Relaxed structures: amorphous SiO2/HfO2 with an oxide layer of 50% Li and 50% Tc

Each slab has the added oxide between SiO2 below and HfO2 above. Learned potentials melted, quenched and relaxed it. DFT then relaxed only its middle, for up to 12 steps.

A slab (Hf24Li4O112Si24Tc4), relaxed in r2SCAN:
168
Lattice="10.5 0 0 0 10.5 0 0 0 30" pbc="T T F"
O 0.797 4.043 5.343
O 8.543 4.627 5.319
O 10.306 6.548 5.341
O 1.223 1.496 5.351
O 3.434 2.932 5.635
O 5.775 4.204 5.58
O 0.224 9.252 5.679
Si 10.056 5 5.824
Si 1.808 2.898 5.96
Si 1.114 0.074 6.132
Si 7.151 4.893 6.144
O 6.842 6.506 6.176
O 2.092 7.518 6.172
Si 0.482 7.724 6.224
O 2.669 10.062 6.185
Si 4.738 3.371 6.538
O 4.549 8.046 6.481
Si 3.081 8.616 6.819
Si 5.918 7.465 7.113
O 5.706 2.26 7.308
O 0.391 0.531 7.5
O 10.038 4.964 7.455
O 1.788 3.089 7.597
O 7.397 4.171 7.59
O 6.677 8.809 7.594
O 8.363 1.619 7.685
O 4.088 4.281 7.734
O 0.072 7.45 7.799
Si 7.131 2.637 8.075
Si 9.507 0.617 8.307
O 5.611 6.534 8.405
O 2.691 8.867 8.385
O 8.942 9.605 8.412
Si 2.647 4.184 8.469
O 1.87 5.605 8.459
Si 0.286 5.98 8.48
Si 7.537 9.067 8.94
Li 1.417 1.647 8.985
O 10.001 1.321 9.671
O 6.903 2.593 9.681
O 7.559 7.633 9.728
O 2.706 3.45 9.883
Si 6.239 6.673 9.863
Si 2.879 9.399 9.921
O 6.932 10.156 9.937
O 10.341 5.858 9.992
O 2.085 0.344 10.237
O 4.41 9.821 10.205
O 6.491 5.244 10.52
O 5.038 7.311 10.736
O 2.299 8.284 10.921
O 9.925 3.545 10.98
Si 5.744 10.131 11.059
Si 9.738 1.973 11.18
Si 6.847 2.257 11.295
Si 10.442 5.056 11.438
Si 2.783 3.755 11.506
O 5.706 1.145 11.594
O 8.273 1.613 11.7
O 4.166 4.516 11.817
Si 1.909 0.852 11.853
O 1.541 4.721 11.858
Si 5.75 4.872 11.939
O 0.351 1.241 12.071
O 2.73 2.24 12.094
O 6.074 9.04 12.23
O 6.513 3.5 12.27
Si 5.226 7.633 12.333
O 9.699 5.827 12.556
Si 2.352 8.431 12.584
O 2.343 10.087 12.715
O 5.888 6.224 12.869
O 3.853 7.95 13.045
Li 9.907 7.517 13.348
O 1.301 7.574 13.354
O 8.735 3.647 14.067
Li 1.174 5.969 14.222
O 9.983 9.39 14.537
O 1.824 0.336 15.182
Tc 8.613 4.617 15.443
O 7.109 5.54 15.527
O 9.926 5.743 15.459
O 6.276 2.304 15.558
O 3.698 3.042 15.664
O 2.159 5.285 15.792
Tc 0.418 10.024 15.778
O 7.451 10.476 16.168
O 10.074 0.687 16.57
Tc 6.362 1.108 16.738
Li 2.965 1.201 16.675
O 8.692 3.603 16.826
Tc 3.133 4.246 16.757
O 4.923 7.997 16.84
O 4.778 0.395 16.925
O 0.997 8.838 16.965
O 4.636 5.023 17.123
Hf 6.255 6.604 17.262
O 7.785 7.745 17.38
O 2.159 2.783 17.572
O 6.866 1.99 18.213
Hf 4.582 8.968 18.504
O 2.513 4.932 18.574
O 6.935 5.017 18.567
O 2.838 10.189 18.684
O 6.484 9.919 18.774
O 9.92 2.263 18.864
O 9.94 4.763 18.904
O 10.054 7.535 18.898
O 9.903 9.996 18.904
Hf 1.045 3.473 19.128
Hf 8.282 3.48 19.055
O 3.08 7.667 19.137
Hf 8.314 8.677 19.06
O 5.723 7.311 19.201
Hf 1.22 8.691 19.208
O 4.71 1.838 20.091
Hf 6.389 0.758 20.332
Hf 9.896 0.839 20.339
Hf 2.852 6.001 20.301
Hf 3.08 0.773 20.379
O 1.391 1.941 20.376
Hf 6.503 5.891 20.367
Hf 9.933 6.159 20.369
O 8.039 1.98 20.472
O 8.123 7.204 20.466
O 1.196 7.199 20.675
O 8.183 4.635 20.819
O 1.23 4.682 20.813
O 4.653 5.108 20.784
O 4.658 9.84 20.778
O 1.175 9.937 20.824
O 8.182 9.958 20.821
O 2.929 0.611 22.468
O 6.434 0.611 22.468
O 9.923 0.614 22.473
O 2.939 5.865 22.473
O 6.433 5.864 22.477
O 9.932 5.866 22.482
O 2.933 3.337 22.659
O 6.432 3.336 22.668
O 9.93 3.34 22.671
O 2.929 8.585 22.667
O 6.433 8.583 22.669
O 9.928 8.586 22.674
Hf 1.183 4.456 22.957
Hf 4.683 4.455 22.956
Hf 8.18 4.455 22.963
Hf 1.179 9.703 22.956
Hf 4.681 9.699 22.95
Hf 8.179 9.703 22.957
Hf 2.931 1.868 24.049
Hf 6.43 1.863 24.054
Hf 9.929 1.867 24.057
Hf 2.932 7.117 24.06
Hf 6.431 7.116 24.064
Hf 9.93 7.119 24.067
O 1.179 0.576 24.424
O 4.682 0.571 24.419
O 8.176 0.573 24.43
O 1.189 5.824 24.432
O 4.682 5.821 24.433
O 8.18 5.823 24.439
O 1.184 3.016 24.479
O 4.678 3.013 24.48
O 8.178 3.015 24.487
O 1.18 8.267 24.487
O 4.68 8.265 24.483
O 8.178 8.267 24.491

A slab (Hf24Li4O112Si24Tc4), relaxed in r2SCAN:
168
Lattice="10.5 0 0 0 10.5 0 0 0 30" pbc="T T F"
O 5.078 5.465 5.338
O 4.267 8.167 5.284
O 4.216 2.88 5.413
O 3.462 0.288 5.527
O 9.48 2.924 5.724
O 1.594 2.156 5.807
O 6.843 3.628 5.777
O 1.657 8.867 5.923
Si 5.261 3.991 6.038
Si 5.203 6.975 5.963
Si 3.259 9.254 6.035
Si 3.172 1.799 6.084
O 6.788 7.422 6.066
O 10.28 0.239 6.16
O 8.656 5.58 6.247
O 9.494 8.159 6.296
Si 0.085 1.847 6.356
Si 8.335 3.964 6.351
Si 0.212 9.227 6.647
Si 8.275 7.118 6.728
O 4.516 6.729 7.403
O 4.916 3.97 7.65
O 3.715 9.208 7.605
O 3.427 1.845 7.695
O 8.313 3.641 7.932
O 0.013 2.103 7.957
O 8.092 7.309 8.348
O 0.502 9.185 8.265
Si 3.869 7.798 8.403
Si 4.4 2.756 8.623
Si 9.313 2.744 8.825
O 2.362 7.375 8.831
O 5.733 1.923 9.018
O 8.39 1.503 9.422
Si 1.036 8.109 9.394
O 10.382 7.016 9.62
Li 9.346 10.3 9.707
Si 8.786 7.428 9.806
O 4.693 7.711 9.789
O 3.584 3.255 9.905
O 10.042 3.646 9.946
Si 6.907 1.841 10.11
O 8.624 8.867 10.402
O 8.1 6.224 10.687
O 1.338 8.999 10.73
O 7.202 3.24 10.883
O 6.552 0.717 11.198
O 3.502 1.063 11.316
Si 3.104 2.662 11.367
Si 0.237 3.749 11.42
Si 4.482 7.495 11.381
O 1.455 2.682 11.466
O 0.891 5.189 11.8
O 3.267 6.504 11.861
O 4.351 8.987 11.944
O 5.797 6.748 11.991
Si 7.395 6.411 12.116
Si 7.84 3.443 12.387
O 9.465 3.385 12.402
Si 1.1 9.072 12.357
Si 3.765 10.414 12.423
O 3.811 3.485 12.515
Si 1.877 6.132 12.707
O 10.1 9.604 12.678
Si 6.538 0.768 12.83
Li 5.011 4.898 12.755
O 7.331 4.929 12.839
O 8.223 7.547 12.891
O 1.157 7.568 12.938
O 2.273 10.023 12.996
O 5.005 0.506 13.347
O 7.154 2.235 13.257
Si 8.721 9.021 13.316
O 7.526 10.098 13.318
Li 3.324 3.836 14.25
O 2.119 5.47 14.158
O 4.821 5.249 14.674
O 9.104 8.819 14.9
O 0.452 1.023 15.009
O 6.855 6.851 15.067
O 2.444 2.836 15.616
O 7.941 3.731 15.714
Tc 5.514 6.269 15.911
Tc 1.637 1.396 16.131
Hf 2.035 5.796 16.216
O 2.76 0.049 16.254
O 4.721 7.79 16.262
O 8.925 6.422 16.441
O 2.075 7.695 16.493
Tc 8.836 8.101 16.538
O 8.45 1.369 16.871
Tc 7.687 2.835 17.102
O 3.728 5.363 17.061
O 7.391 8.691 17.163
O 5.984 2.519 17.292
O 0.559 5.096 17.256
O 6.203 5.503 17.318
O 10.223 8.737 17.32
O 0.889 1.699 17.617
Hf 3.265 8.846 17.602
O 8.477 3.688 18.512
O 4.038 0.132 18.791
O 1.804 9.423 18.777
O 3.502 3.364 18.94
O 3.671 7.28 18.872
Hf 4.604 5.28 19.023
Hf 10.119 5.396 18.97
O 8.916 7.192 18.977
Hf 4.935 1.894 19.234
O 9.464 10.45 19.242
Li 10.354 1.63 19.545
Hf 10.434 8.711 19.514
O 0.908 6.78 19.576
O 6.83 1.496 19.767
O 5.853 3.76 19.843
O 6.023 6.284 19.948
O 0.622 4.061 19.978
O 6.737 9.033 20.201
Hf 7.98 0.011 20.53
O 1.452 1.52 20.464
Hf 7.548 7.277 20.514
Hf 2.652 10.422 20.487
Hf 2.298 3.304 20.563
Hf 7.699 3.438 20.578
Hf 2.59 7.296 20.605
O 8.725 5.202 20.813
O 3.421 5.324 20.817
O 3.969 1.722 21.013
O 1.273 8.902 21.046
O 8.969 1.922 21.068
O 9.12 8.725 21.121
O 3.839 8.822 21.101
O 2.598 0.046 22.68
O 7.848 0.043 22.681
O 2.598 3.544 22.682
O 7.845 3.545 22.682
O 2.597 7.045 22.68
O 7.848 7.041 22.68
O 5.125 0.045 22.881
O 10.378 0.042 22.88
O 5.125 3.547 22.881
O 10.375 3.539 22.881
O 5.126 7.045 22.879
O 10.376 7.042 22.878
Hf 4.015 1.796 23.165
Hf 9.264 1.79 23.166
Hf 4.014 5.296 23.166
Hf 9.265 5.291 23.165
Hf 4.015 8.794 23.165
Hf 9.266 8.793 23.165
Hf 1.354 0.04 24.268
Hf 6.6 0.043 24.268
Hf 1.351 3.539 24.268
Hf 6.6 3.545 24.269
Hf 1.35 7.041 24.267
Hf 6.603 7.043 24.267
O 2.649 1.792 24.638
O 7.896 1.792 24.637
O 2.649 5.295 24.639
O 7.899 5.296 24.64
O 2.649 8.792 24.638
O 7.898 8.796 24.637
O 0.208 1.79 24.693
O 5.455 1.797 24.693
O 0.208 5.291 24.69
O 5.458 5.297 24.692
O 0.208 8.791 24.692
O 5.457 8.793 24.692

A slab (Hf24Li4O112Si24Tc4), relaxed in r2SCAN:
168
Lattice="10.5 0 0 0 10.5 0 0 0 30" pbc="T T F"
O 6.141 0.869 5.216
O 4.824 8.987 5.337
O 6.362 3.542 5.443
O 5.346 5.989 5.394
O 8.602 1.873 5.503
O 3.577 0.885 5.836
Si 7.016 2.098 5.843
Si 4.957 0.007 5.944
O 0.947 1.643 5.977
O 10.083 3.88 5.966
O 9.335 6.486 6.027
Si 5.143 7.518 6.004
O 1.465 5.712 6.07
Si 9.977 2.309 6.312
Si 5.979 4.816 6.372
Si 10.425 5.354 6.522
O 6.708 7.78 6.484
O 1.809 9.721 6.629
Si 2.174 0.802 6.657
Si 7.979 6.825 6.902
O 3.753 7.246 6.867
O 7.331 5.355 7.092
Si 2.366 6.455 7.221
O 6.782 2.084 7.456
O 5.356 10.391 7.542
O 5.014 4.557 7.653
O 1.222 7.476 7.766
O 9.706 1.882 7.858
Si 1.21 9.049 7.976
O 10.347 5.186 8.138
O 8.545 7.534 8.222
Si 6.513 0.741 8.313
O 2.41 1.189 8.253
O 2.702 5.34 8.348
O 10.334 9.829 8.252
O 7.905 10.429 8.331
Si 9.359 0.531 8.693
Si 4.13 4.897 8.969
O 2.225 9.291 9.219
Si 2.528 0.317 9.64
Si 0.183 5.33 9.726
O 6.196 1.212 9.806
O 4.514 6.226 9.804
Si 8.364 7.091 9.801
O 4.06 3.612 9.92
O 9.383 1.054 10.229
O 9.226 5.801 10.247
O 6.922 6.535 10.245
O 0.671 3.888 10.334
O 3.894 0.379 10.445
O 1.127 6.423 10.548
O 8.8 8.433 10.608
O 1.405 0.768 10.691
Si 5.541 6.329 11.045
Si 5.274 0.89 11.085
Si 10.482 0.938 11.399
Si 4.254 3.616 11.54
O 5.04 2.259 11.938
Si 1.111 3.677 11.895
O 5.168 4.944 11.893
O 5.453 7.625 11.985
O 5.97 10.252 11.967
O 2.73 3.525 12.139
Si 0.987 6.59 12.199
Si 9.193 8.718 12.165
O 9.968 10.175 12.295
O 0.324 2.265 12.367
O 10.209 7.541 12.62
O 0.675 5.024 12.699
Si 6.154 8.872 12.814
O 2.31 7.176 12.876
O 7.782 8.693 12.993
O 2.438 10.131 13.774
Li 1.309 0.963 13.87
Hf 3.241 8.52 14.086
O 5.247 8.896 14.12
O 10.385 0.178 15.068
O 6.997 6.838 15.778
O 2.774 8.045 15.943
O 3.433 5.087 16.342
O 3.823 2.369 16.357
O 1.208 3.151 16.356
O 10.103 8.295 16.498
Tc 10.331 9.974 16.598
Tc 2.793 3.571 16.884
O 6.014 4.601 16.9
Tc 6.669 6.093 17.234
O 1.265 10.418 17.442
O 8.993 0.249 17.451
O 4.781 10.004 17.468
Li 10.148 6.583 17.58
Hf 3.055 7.067 17.58
O 8.379 5.676 17.684
O 5.164 7.058 17.707
O 1.423 5.946 17.755
Li 10.418 2.517 17.94
O 7.246 8.839 18.151
O 2.754 3.549 18.637
Tc 5.869 9.709 18.685
O 2.753 8.493 19.055
O 6.683 0.662 19.291
O 7.329 3.315 19.269
O 10.257 3.813 19.288
O 10.453 1.184 19.441
O 10.321 9.137 19.413
O 3.234 0.915 19.507
O 6.776 6.137 19.479
Hf 1.392 5.131 19.641
O 3.292 6.006 19.572
O 10.17 6.35 19.608
Hf 8.808 10.442 19.634
Hf 1.65 10.269 19.746
Hf 8.498 4.866 19.763
Li 5.004 5.24 20.019
O 5.281 8.831 20.108
O 4.998 3.543 20.785
O 8.293 8.842 20.818
Hf 3.429 2.271 20.947
Hf 6.704 2.452 20.943
Hf 3.164 7.525 20.899
Hf 10.389 2.532 21.012
O 1.683 3.571 21.01
Hf 6.821 7.433 21.014
Hf 10.245 7.776 20.974
O 8.567 1.05 21.302
O 1.569 8.864 21.252
O 8.625 3.631 21.388
O 1.494 6.357 21.387
O 1.501 1.046 21.467
O 5.111 1.122 21.51
O 8.482 6.332 21.467
O 4.998 6.615 21.494
O 3.281 2.266 23.103
O 6.789 2.263 23.102
O 10.287 2.264 23.105
O 3.281 7.516 23.1
O 6.789 7.514 23.097
O 10.286 7.513 23.1
O 3.288 4.99 23.295
O 6.791 4.988 23.289
O 10.292 4.986 23.296
O 3.289 10.241 23.294
O 6.79 10.239 23.296
O 10.29 10.237 23.294
Hf 1.539 0.858 23.587
Hf 5.04 0.856 23.586
Hf 8.541 0.855 23.587
Hf 1.539 6.107 23.586
Hf 5.041 6.105 23.581
Hf 8.541 6.105 23.582
Hf 3.289 3.523 24.686
Hf 6.791 3.522 24.682
Hf 10.29 3.52 24.689
Hf 3.288 8.772 24.684
Hf 6.79 8.768 24.683
Hf 10.289 8.769 24.684
O 5.039 7.479 25.049
O 1.538 2.23 25.059
O 5.038 2.231 25.054
O 8.54 2.228 25.058
O 1.542 4.673 25.116
O 5.042 4.671 25.11
O 8.538 4.671 25.111
O 1.537 7.48 25.055
O 8.539 7.477 25.052
O 1.54 9.922 25.113
O 5.039 9.92 25.112
O 8.54 9.918 25.114

A slab (Hf24Li4O112Si24Tc4), relaxed in r2SCAN:
168
Lattice="10.5 0 0 0 10.5 0 0 0 30" pbc="T T F"
O 1.266 4.502 5.352
O 9.204 5.132 5.529
O 0.423 7.21 5.46
O 2.024 1.841 5.677
O 6.231 4.824 5.717
O 1.295 9.807 5.745
O 7.524 7.031 5.785
Si 0.225 5.643 5.916
O 9.134 9.117 5.9
O 6.347 9.361 5.867
O 3.734 3.728 6.061
Si 7.704 5.474 6.123
Si 2.143 3.384 6.181
Si 0.193 8.676 6.185
Si 7.675 8.526 6.347
O 3.873 10.435 6.269
Si 2.305 0.413 6.411
Si 4.957 4.532 6.745
Si 5.14 9.681 6.942
O 4.251 5.845 7.384
O 0.579 5.734 7.51
O 1.551 3.405 7.723
O 7.866 5.01 7.672
O 4.654 8.32 7.681
O 0.396 8.59 7.777
O 2.048 0.667 7.994
O 5.615 3.677 7.962
O 7.579 8.41 7.972
O 5.914 10.472 8.144
O 7.849 2.363 8.411
Si 7.139 3.821 8.491
Si 4.088 7.032 8.471
Si 1.022 4.642 8.635
O 2.556 7.418 8.821
Si 7.001 9.549 8.967
Si 1.189 8.236 9.125
O 8.224 0.027 9.471
Si 2.024 0.549 9.586
O 10.242 4.716 9.654
O 2.246 4.86 9.679
O 4.779 6.459 9.79
Si 8.072 1.6 9.872
O 0.777 1.415 10.043
O 7.118 4.345 10.002
O 0.07 7.381 9.984
O 1.703 9.505 9.997
O 6.286 8.858 10.233
O 3.322 1.111 10.384
Si 10.163 5.987 10.723
O 6.743 1.672 10.801
O 9.196 2.329 10.828
Si 2.039 4.77 11.301
Si 0.232 2.158 11.357
Si 4.685 6.285 11.391
Si 7.365 4.928 11.472
O 8.736 5.818 11.461
O 1.38 3.316 11.661
O 0.89 5.81 11.784
Si 5.746 8.936 11.752
Si 3.893 1.057 11.908
O 3.483 5.281 11.862
O 6.147 5.886 11.882
O 4.522 7.814 11.943
O 4.789 10.221 12
Si 6.483 2.237 12.318
O 4.813 2.314 12.334
O 7.216 3.682 12.495
Li 3.183 9.118 12.635
O 0.19 1.265 12.704
O 6.918 8.889 12.805
O 2.681 0.639 12.935
O 7.026 1.263 13.445
Si 1.313 0.938 13.843
O 9.807 3.757 14.084
O 4.735 6.211 14.34
O 2.939 8.339 14.261
Hf 7.316 10.058 14.429
O 1.677 2.266 14.725
O 0.857 10.253 14.799
O 8.889 9.023 15.033
O 2.122 5.889 15.051
Tc 3.421 6.933 15.088
O 8.286 5.813 15.168
O 5.696 9.546 15.362
Tc 9.226 4.442 15.512
O 8.16 0.642 16.112
Li 8.739 7.437 16.113
O 8.192 3.283 16.348
O 3.039 3.754 16.309
Hf 10.041 9.967 16.355
Tc 2.126 2.388 16.541
O 0.055 4.9 16.498
O 3.244 1.167 16.772
O 0.309 1.478 16.804
O 3.921 7.391 16.776
O 10.427 8.144 17.18
Hf 5.603 8.777 17.152
O 7.179 7.683 17.27
Tc 7.65 1.828 17.485
O 6.117 2.351 17.709
O 1.641 2.873 18.235
O 5.975 10.321 18.316
O 9.231 0.05 18.409
O 1.99 5.446 18.487
O 5.516 5.451 18.558
O 9.029 5.857 18.684
Hf 0.445 6.867 18.689
O 1.76 0.259 18.759
O 8.774 2.709 18.874
Hf 3.76 6.376 18.853
Hf 0.17 1.537 18.959
Hf 7.086 6.568 19.017
O 2.319 7.876 19.126
O 5.113 7.957 19.119
Li 3.484 1.294 19.168
O 3.948 3.215 19.48
O 10.486 8.297 20.027
Hf 2.075 4.097 20.173
Hf 9.176 4.358 20.166
O 7.413 8.236 20.161
Hf 1.853 9.48 20.192
Hf 5.693 9.618 20.201
Hf 8.923 9.593 20.221
O 0.291 3.03 20.347
Li 5.352 4.258 20.359
O 3.788 10.271 20.537
O 3.251 2.52 20.625
O 7.369 5.278 20.619
O 0.315 5.555 20.568
O 0.133 0.296 20.701
O 7.285 0.296 20.706
O 3.583 5.612 20.669
O 1.997 4.312 22.321
O 5.501 4.303 22.324
O 8.997 4.307 22.321
O 1.992 9.558 22.32
O 5.499 9.554 22.326
O 8.989 9.557 22.324
O 1.998 1.582 22.522
O 5.498 1.579 22.529
O 8.995 1.582 22.524
O 1.996 6.834 22.506
O 5.494 6.828 22.514
O 8.993 6.831 22.51
Hf 0.244 0.468 22.81
Hf 3.745 0.468 22.816
Hf 7.246 0.465 22.817
Hf 0.244 5.717 22.799
Hf 3.743 5.715 22.804
Hf 7.245 5.712 22.804
Hf 5.499 3.05 23.911
Hf 1.998 3.053 23.906
Hf 8.999 3.053 23.909
Hf 1.994 8.298 23.9
Hf 5.496 8.295 23.904
Hf 8.994 8.296 23.903
O 0.249 1.902 24.337
O 3.747 1.901 24.343
O 7.249 1.899 24.345
O 0.246 4.342 24.272
O 3.745 4.341 24.276
O 7.249 4.34 24.279
O 0.245 7.146 24.326
O 3.742 7.146 24.33
O 7.244 7.144 24.331
O 0.24 9.587 24.275
O 3.74 9.586 24.278
O 7.243 9.584 24.284

A slab (Hf24Li4O112Si24Tc4), relaxed in r2SCAN:
168
Lattice="10.5 0 0 0 10.5 0 0 0 30" pbc="T T F"
O 4.432 2.27 5.183
O 1.666 3.479 5.3
O 6.175 0.134 5.468
O 9.395 3.806 5.527
O 7.003 2.709 5.601
Si 5.783 1.675 5.91
Si 3.135 2.977 5.916
O 8.606 9.774 5.851
O 7.207 5.324 6.143
O 6.801 7.912 6.125
O 0.163 8.031 6.174
Si 0.353 3.848 6.251
Si 7.929 3.869 6.253
Si 7.053 9.508 6.294
O 0.58 0.2 6.408
O 3.737 4.37 6.481
O 2.503 6.864 6.627
Si 10.016 9.482 6.591
O 2.725 1.775 6.921
O 0.433 5.36 6.868
Si 6.63 6.561 7.03
Si 0.928 6.899 7.081
Si 3.577 5.791 7.227
O 5.041 6.431 7.318
Si 1.262 1.297 7.411
O 0.365 2.667 7.398
O 5.627 1.62 7.544
O 8.175 3.65 7.84
O 6.676 9.743 7.867
O 9.646 9.429 8.159
O 7.392 6.573 8.474
Si 6.426 0.661 8.602
O 0.65 7.372 8.636
O 2.892 5.455 8.658
O 1.536 0.612 8.839
O 7.923 1.244 8.865
Si 8.069 2.866 9.199
Si 10.387 8.6 9.316
O 6.938 3.868 9.822
Si 7.008 5.551 9.811
O 5.447 0.492 9.888
O 5.493 6.079 9.933
O 9.461 2.936 10.006
Si 3.973 5.501 9.989
O 4.271 3.95 10.311
Si 1.647 1.06 10.435
O 2.204 2.564 10.513
Li 10.482 4.73 10.551
O 10.35 9.031 10.765
O 2.844 0.064 10.9
O 8.149 5.741 10.967
O 3.32 6.35 11.149
Si 4.439 0.363 11.184
O 0.285 1.218 11.376
Si 3.441 3.139 11.415
Si 9.567 2.352 11.563
O 0.843 5.776 11.614
O 4.386 1.87 11.898
Li 9.262 10.023 11.974
O 8.287 1.546 12.094
O 4.978 9.664 12.098
Si 2.261 5.722 12.249
O 9.696 3.823 12.276
O 2.871 4.158 12.514
Si 8.489 5.011 12.472
O 7.255 4.109 12.951
O 8.569 9.034 13.282
O 8.925 6.241 13.401
Hf 6.964 2.209 13.646
O 2.544 6.61 13.574
Si 5.034 9.612 13.757
O 5.979 0.42 14.019
Si 9.078 7.752 14.059
O 3.483 9.483 14.225
O 5.796 8.329 14.446
O 0.151 7.976 14.499
Hf 2.089 8.098 14.681
Li 7.583 9.901 14.736
O 5.457 3.119 14.768
O 8.245 1.931 15.017
O 2.85 3.895 15.357
O 8.113 7.708 15.412
Si 6.517 7.455 15.65
O 6.126 5.919 15.909
Tc 4.221 3.197 16.018
O 1.226 1.678 16.14
O 2.264 6.901 16.325
O 3.843 1.622 16.457
O 0.454 4.68 16.492
O 1.758 9.516 16.456
O 6.802 0.24 16.845
O 9.716 0.028 16.937
Hf 8.112 1.649 16.999
Tc 0.906 0.359 17.108
O 6.077 8.022 17.13
Tc 0.967 6.087 17.225
O 4.623 4.096 17.464
O 10.092 7.096 17.494
O 7.06 3.165 17.568
O 9.922 2.583 18.025
Hf 5.936 5.842 17.984
Hf 6.017 9.637 18.339
O 1.685 5.78 18.731
O 1.252 0.696 18.794
O 7.741 6.457 18.844
O 4.363 6.598 18.752
O 5.034 1.194 18.96
O 7.97 9.236 18.99
O 4.102 9.337 18.956
O 7.998 1.392 19.219
O 0.963 8.523 19.345
Hf 6.301 2.628 19.396
Hf 9.456 7.977 19.44
Hf 2.898 7.733 19.627
Tc 9.912 2.823 19.753
O 6.03 4.578 19.799
O 0.799 3.669 20.065
O 8.586 3.825 20.209
O 6.104 9.661 20.513
Hf 7.863 0.017 20.734
Hf 4.287 0.188 20.668
Hf 7.591 5.722 20.735
Hf 1.135 10.256 20.815
O 9.662 9.517 20.852
O 9.942 1.525 20.99
Li 4.524 5.735 20.959
O 9.356 6.779 20.98
O 2.597 1.296 21.095
O 2.811 9.284 21.053
O 6.31 1.643 21.201
O 2.857 6.7 21.182
O 6.177 6.847 21.252
O 0.943 0.267 22.828
O 4.444 0.271 22.828
O 7.951 0.267 22.829
O 0.942 5.517 22.829
O 4.441 5.52 22.827
O 7.951 5.519 22.829
O 0.942 2.796 23.025
O 4.439 2.798 23.021
O 7.94 2.796 23.026
O 0.939 8.045 23.028
O 4.439 8.047 23.025
O 7.936 8.045 23.027
Hf 2.69 1.684 23.312
Hf 6.189 1.686 23.313
Hf 9.691 1.682 23.312
Hf 2.688 6.935 23.314
Hf 6.187 6.934 23.315
Hf 9.688 6.932 23.315
Hf 0.942 4.269 24.413
Hf 4.44 4.27 24.412
Hf 7.943 4.269 24.413
Hf 0.94 9.52 24.414
Hf 4.44 9.52 24.413
Hf 7.94 9.519 24.414
O 2.689 0.315 24.785
O 6.192 0.314 24.783
O 9.692 0.313 24.786
O 2.692 3.123 24.838
O 6.188 3.124 24.838
O 9.692 3.123 24.836
O 2.69 5.565 24.786
O 6.191 5.563 24.784
O 9.692 5.564 24.788
O 2.69 8.375 24.839
O 6.186 8.373 24.841
O 9.687 8.373 24.838
